Relaxed structures from a DFT study of HCO adsorbed on Al-terminated RuAl(100)

They can include metastable forms and reference structures, such as a clean host or a free molecule. Learned potentials proposed many of the starting structures, and made any amorphous part.

A slab (Al48CHORu36), relaxed in rev-vdW-DF2 with the first 48 atoms held:
87
Lattice="10.7907 0 0 -4.1503 9.9606 0 0 0 25" pbc="T T F"
Al 0 0 6
Al 4.15 0.83 6
Al 8.3 1.66 6
Al 1.66 2.49 6
Al 5.81 3.32 6
Al -0.83 4.15 6
Al 3.32 4.98 6
Al 7.471 5.81 6
Al 0.83 6.64 6
Al 4.98 7.471 6
Al -1.66 8.3 6
Al 2.49 9.131 6
Ru 2.075 0.415 7.496
Ru 6.225 1.245 7.496
Ru -0.415 2.075 7.496
Ru 3.735 2.905 7.496
Ru 7.886 3.735 7.496
Ru 1.245 4.565 7.496
Ru 5.395 5.395 7.496
Ru -1.245 6.225 7.496
Ru 2.905 7.056 7.496
Ru 7.055 7.886 7.496
Ru 0.415 8.716 7.496
Ru 4.565 9.546 7.496
Al 0 0 8.993
Al 4.15 0.83 8.993
Al 8.3 1.66 8.993
Al 1.66 2.49 8.993
Al 5.81 3.32 8.993
Al -0.83 4.15 8.993
Al 3.32 4.98 8.993
Al 7.471 5.81 8.993
Al 0.83 6.64 8.993
Al 4.98 7.471 8.993
Al -1.66 8.3 8.993
Al 2.49 9.131 8.993
Ru 2.075 0.415 10.489
Ru 6.225 1.245 10.489
Ru -0.415 2.075 10.489
Ru 3.735 2.905 10.489
Ru 7.886 3.735 10.489
Ru 1.245 4.565 10.489
Ru 5.395 5.395 10.489
Ru -1.245 6.225 10.489
Ru 2.905 7.056 10.489
Ru 7.055 7.886 10.489
Ru 0.415 8.716 10.489
Ru 4.565 9.546 10.489
Al 0.02 0.007 11.96
Al 4.136 0.822 11.96
Al 8.31 1.655 11.977
Al 1.646 2.492 11.971
Al 5.813 3.347 11.968
Al -0.839 4.15 11.975
Al 3.32 4.992 11.973
Al 7.474 5.789 11.981
Al 0.828 6.647 11.973
Al 4.981 7.451 11.977
Al -1.647 8.299 11.976
Al 2.499 9.125 11.977
Ru 2.083 0.422 13.523
Ru 6.215 1.253 13.458
Ru 3.724 2.913 13.52
Ru 1.237 4.569 13.523
Ru -1.239 6.221 13.538
Ru 2.901 7.093 13.544
Ru 7.057 7.874 13.505
Ru 4.634 9.515 13.463
Ru -0.453 2.074 13.557
Ru 7.884 3.703 13.579
Ru 5.39 5.404 13.552
Ru 0.432 8.726 13.565
Al 0.028 0.023 14.795
Al 4.166 0.848 14.785
Al 1.641 2.49 14.784
Al 5.796 3.303 14.788
Al -0.83 4.146 14.814
Al 3.306 5.001 14.784
Al 7.465 5.817 14.795
Al 0.843 6.646 14.804
Al -1.678 8.304 14.786
Al 8.229 1.553 14.902
Al 4.942 7.433 14.924
Al 2.525 9.213 14.881
C 4.871 9.23 15.793
O 7.855 0.087 16.191
H 5.677 9.353 16.572

A slab (Al48CHORu36), relaxed in rev-vdW-DF2 with the first 48 atoms held:
87
Lattice="10.7907 0 0 -4.1503 9.9606 0 0 0 25" pbc="T T F"
Al 0 0 6
Al 4.15 0.83 6
Al 8.3 1.66 6
Al 1.66 2.49 6
Al 5.81 3.32 6
Al -0.83 4.15 6
Al 3.32 4.98 6
Al 7.471 5.81 6
Al 0.83 6.64 6
Al 4.98 7.471 6
Al -1.66 8.3 6
Al 2.49 9.131 6
Ru 2.075 0.415 7.496
Ru 6.225 1.245 7.496
Ru -0.415 2.075 7.496
Ru 3.735 2.905 7.496
Ru 7.886 3.735 7.496
Ru 1.245 4.565 7.496
Ru 5.395 5.395 7.496
Ru -1.245 6.225 7.496
Ru 2.905 7.056 7.496
Ru 7.055 7.886 7.496
Ru 0.415 8.716 7.496
Ru 4.565 9.546 7.496
Al 0 0 8.993
Al 4.15 0.83 8.993
Al 8.3 1.66 8.993
Al 1.66 2.49 8.993
Al 5.81 3.32 8.993
Al -0.83 4.15 8.993
Al 3.32 4.98 8.993
Al 7.471 5.81 8.993
Al 0.83 6.64 8.993
Al 4.98 7.471 8.993
Al -1.66 8.3 8.993
Al 2.49 9.131 8.993
Ru 2.075 0.415 10.489
Ru 6.225 1.245 10.489
Ru -0.415 2.075 10.489
Ru 3.735 2.905 10.489
Ru 7.886 3.735 10.489
Ru 1.245 4.565 10.489
Ru 5.395 5.395 10.489
Ru -1.245 6.225 10.489
Ru 2.905 7.056 10.489
Ru 7.055 7.886 10.489
Ru 0.415 8.716 10.489
Ru 4.565 9.546 10.489
Al 0.005 0.007 11.978
Al 4.147 0.824 11.969
Al 8.312 1.663 11.974
Al 1.651 2.476 11.978
Al 5.815 3.325 11.969
Al -0.835 4.145 11.969
Al 3.327 4.991 11.979
Al 7.458 5.808 11.974
Al 0.833 6.647 11.969
Al 4.979 7.469 11.975
Al -1.662 8.312 11.973
Al 2.493 9.118 11.974
Ru 6.235 1.24 13.521
Ru 3.723 2.914 13.476
Ru 7.882 3.736 13.532
Ru 1.258 4.557 13.476
Ru -1.254 6.233 13.52
Ru 7.055 7.888 13.53
Ru 0.417 8.713 13.532
Ru 4.568 9.546 13.53
Ru 2.074 0.437 13.563
Ru -0.394 2.083 13.563
Ru 5.369 5.391 13.552
Ru 2.912 7.03 13.552
Al 0.002 0.003 14.81
Al 4.155 0.858 14.775
Al 8.311 1.667 14.795
Al 5.774 3.312 14.786
Al -0.806 4.166 14.776
Al 7.457 5.806 14.791
Al 0.836 6.603 14.786
Al 4.98 7.471 14.807
Al -1.658 8.313 14.794
Al 2.491 9.116 14.791
Al 1.686 2.527 14.943
Al 3.299 4.949 14.982
O 2.057 3.082 16.753
C 2.771 4.156 16.784
H 2.987 4.478 17.83

A slab (Al48CHORu36), relaxed in rev-vdW-DF2 with the first 48 atoms held:
87
Lattice="10.7907 0 0 -4.1503 9.9606 0 0 0 25" pbc="T T F"
Al 0 0 6
Al 4.15 0.83 6
Al 8.3 1.66 6
Al 1.66 2.49 6
Al 5.81 3.32 6
Al -0.83 4.15 6
Al 3.32 4.98 6
Al 7.471 5.81 6
Al 0.83 6.64 6
Al 4.98 7.471 6
Al -1.66 8.3 6
Al 2.49 9.131 6
Ru 2.075 0.415 7.496
Ru 6.225 1.245 7.496
Ru -0.415 2.075 7.496
Ru 3.735 2.905 7.496
Ru 7.886 3.735 7.496
Ru 1.245 4.565 7.496
Ru 5.395 5.395 7.496
Ru -1.245 6.225 7.496
Ru 2.905 7.056 7.496
Ru 7.055 7.886 7.496
Ru 0.415 8.716 7.496
Ru 4.565 9.546 7.496
Al 0 0 8.993
Al 4.15 0.83 8.993
Al 8.3 1.66 8.993
Al 1.66 2.49 8.993
Al 5.81 3.32 8.993
Al -0.83 4.15 8.993
Al 3.32 4.98 8.993
Al 7.471 5.81 8.993
Al 0.83 6.64 8.993
Al 4.98 7.471 8.993
Al -1.66 8.3 8.993
Al 2.49 9.131 8.993
Ru 2.075 0.415 10.489
Ru 6.225 1.245 10.489
Ru -0.415 2.075 10.489
Ru 3.735 2.905 10.489
Ru 7.886 3.735 10.489
Ru 1.245 4.565 10.489
Ru 5.395 5.395 10.489
Ru -1.245 6.225 10.489
Ru 2.905 7.056 10.489
Ru 7.055 7.886 10.489
Ru 0.415 8.716 10.489
Ru 4.565 9.546 10.489
Al 0.003 0.011 11.981
Al 4.156 0.801 11.981
Al 8.306 1.667 11.983
Al 1.672 2.419 11.967
Al 5.839 3.326 11.981
Al -0.901 4.134 11.957
Al 3.391 4.997 11.967
Al 7.441 5.801 11.978
Al 0.818 6.712 11.957
Al 4.971 7.463 11.982
Al -1.663 8.331 11.978
Al 2.486 9.123 11.983
Ru 1.244 4.566 13.243
Ru 3.738 2.903 13.467
Ru -1.249 6.228 13.472
Ru 7.046 7.891 13.532
Ru 4.563 9.547 13.533
Ru 2.075 0.438 13.579
Ru 6.232 1.241 13.553
Ru -0.376 2.141 13.579
Ru 7.905 3.744 13.576
Ru 5.374 5.386 13.579
Ru 2.859 6.994 13.58
Ru 0.414 8.694 13.576
Al -0.003 0.025 14.795
Al 4.147 0.843 14.8
Al 8.33 1.671 14.802
Al 5.797 3.318 14.801
Al 7.482 5.821 14.794
Al 4.956 7.464 14.795
Al -1.665 8.286 14.794
Al 2.491 9.1 14.802
Al 1.701 2.574 14.944
Al -0.749 4.23 14.885
Al 3.26 4.91 14.946
Al 0.786 6.535 14.885
O 0.547 5.03 16.052
C 1.824 4.179 16.214
H 1.995 4.066 17.297

A slab (Al48CHORu36), relaxed in rev-vdW-DF2 with the first 48 atoms held:
87
Lattice="10.7907 0 0 -4.1503 9.9606 0 0 0 25" pbc="T T F"
Al 0 0 6
Al 4.15 0.83 6
Al 8.3 1.66 6
Al 1.66 2.49 6
Al 5.81 3.32 6
Al -0.83 4.15 6
Al 3.32 4.98 6
Al 7.471 5.81 6
Al 0.83 6.64 6
Al 4.98 7.471 6
Al -1.66 8.3 6
Al 2.49 9.131 6
Ru 2.075 0.415 7.496
Ru 6.225 1.245 7.496
Ru -0.415 2.075 7.496
Ru 3.735 2.905 7.496
Ru 7.886 3.735 7.496
Ru 1.245 4.565 7.496
Ru 5.395 5.395 7.496
Ru -1.245 6.225 7.496
Ru 2.905 7.056 7.496
Ru 7.055 7.886 7.496
Ru 0.415 8.716 7.496
Ru 4.565 9.546 7.496
Al 0 0 8.993
Al 4.15 0.83 8.993
Al 8.3 1.66 8.993
Al 1.66 2.49 8.993
Al 5.81 3.32 8.993
Al -0.83 4.15 8.993
Al 3.32 4.98 8.993
Al 7.471 5.81 8.993
Al 0.83 6.64 8.993
Al 4.98 7.471 8.993
Al -1.66 8.3 8.993
Al 2.49 9.131 8.993
Ru 2.075 0.415 10.489
Ru 6.225 1.245 10.489
Ru -0.415 2.075 10.489
Ru 3.735 2.905 10.489
Ru 7.886 3.735 10.489
Ru 1.245 4.565 10.489
Ru 5.395 5.395 10.489
Ru -1.245 6.225 10.489
Ru 2.905 7.056 10.489
Ru 7.055 7.886 10.489
Ru 0.415 8.716 10.489
Ru 4.565 9.546 10.489
Al 4.149 0.831 11.982
Al 8.299 1.661 11.965
Al 1.671 2.486 11.97
Al 5.808 3.322 11.975
Al -0.835 4.159 11.968
Al 3.335 4.97 11.981
Al 7.469 5.811 11.982
Al 0.813 6.652 11.979
Al 4.988 7.462 11.97
Al -1.655 8.297 11.98
Al 2.48 9.132 11.969
Al -4.146 9.958 11.966
Ru 2.073 0.419 13.531
Ru 6.227 1.243 13.525
Ru -0.415 2.07 13.517
Ru 7.888 3.734 13.524
Ru 1.257 4.581 13.473
Ru 2.896 7.038 13.473
Ru 7.051 7.886 13.532
Ru 4.57 9.547 13.518
Ru 3.737 2.929 13.561
Ru 5.374 5.385 13.56
Ru -1.228 6.23 13.568
Ru 0.418 8.697 13.568
Al 4.151 0.832 14.789
Al 8.299 1.661 14.793
Al 1.654 2.529 14.786
Al 5.819 3.315 14.811
Al -0.799 4.148 14.772
Al 7.468 5.809 14.789
Al 4.941 7.46 14.786
Al -1.665 8.304 14.812
Al 2.504 9.102 14.772
Al -4.147 9.959 14.799
Al 0.865 6.617 14.944
Al 3.288 5 14.985
O 1.417 6.245 16.75
C 2.491 5.527 16.784
H 2.809 5.309 17.83

A slab (Al48CHORu36), relaxed in rev-vdW-DF2 with the first 48 atoms held:
87
Lattice="10.7907 0 0 -4.1503 9.9606 0 0 0 25" pbc="T T F"
Al 0 0 6
Al 4.15 0.83 6
Al 8.3 1.66 6
Al 1.66 2.49 6
Al 5.81 3.32 6
Al -0.83 4.15 6
Al 3.32 4.98 6
Al 7.471 5.81 6
Al 0.83 6.64 6
Al 4.98 7.471 6
Al -1.66 8.3 6
Al 2.49 9.131 6
Ru 2.075 0.415 7.496
Ru 6.225 1.245 7.496
Ru -0.415 2.075 7.496
Ru 3.735 2.905 7.496
Ru 7.886 3.735 7.496
Ru 1.245 4.565 7.496
Ru 5.395 5.395 7.496
Ru -1.245 6.225 7.496
Ru 2.905 7.056 7.496
Ru 7.055 7.886 7.496
Ru 0.415 8.716 7.496
Ru 4.565 9.546 7.496
Al 0 0 8.993
Al 4.15 0.83 8.993
Al 8.3 1.66 8.993
Al 1.66 2.49 8.993
Al 5.81 3.32 8.993
Al -0.83 4.15 8.993
Al 3.32 4.98 8.993
Al 7.471 5.81 8.993
Al 0.83 6.64 8.993
Al 4.98 7.471 8.993
Al -1.66 8.3 8.993
Al 2.49 9.131 8.993
Ru 2.075 0.415 10.489
Ru 6.225 1.245 10.489
Ru -0.415 2.075 10.489
Ru 3.735 2.905 10.489
Ru 7.886 3.735 10.489
Ru 1.245 4.565 10.489
Ru 5.395 5.395 10.489
Ru -1.245 6.225 10.489
Ru 2.905 7.056 10.489
Ru 7.055 7.886 10.489
Ru 0.415 8.716 10.489
Ru 4.565 9.546 10.489
Al 10.783 0.009 11.97
Al 4.167 0.819 11.979
Al 8.302 1.659 11.982
Al 1.646 2.5 11.981
Al 5.815 3.311 11.969
Al -0.827 4.149 11.975
Al 3.309 4.984 11.97
Al 7.472 5.809 11.965
Al 0.832 6.639 11.982
Al 4.976 7.473 11.966
Al -1.65 8.299 11.969
Al 2.485 9.134 11.98
Ru 2.085 0.432 13.473
Ru 3.723 2.89 13.473
Ru 7.883 3.736 13.524
Ru 5.395 5.4 13.517
Ru -1.247 6.227 13.525
Ru 2.907 7.052 13.531
Ru 7.051 7.884 13.518
Ru 4.57 9.545 13.532
Ru 6.208 1.241 13.568
Ru -0.393 2.086 13.56
Ru 1.244 4.541 13.561
Ru 0.412 8.734 13.568
Al 0.039 0.01 14.786
Al 8.302 1.662 14.789
Al 5.779 3.322 14.772
Al -0.839 4.156 14.811
Al 3.326 4.941 14.786
Al 7.472 5.809 14.793
Al 0.83 6.638 14.789
Al 4.978 7.472 14.798
Al -1.674 8.328 14.772
Al 2.495 9.127 14.812
Al 4.115 0.854 14.944
Al 1.692 2.469 14.985
O 3.56 1.222 16.75
C 2.486 1.938 16.784
H 2.164 2.15 17.83
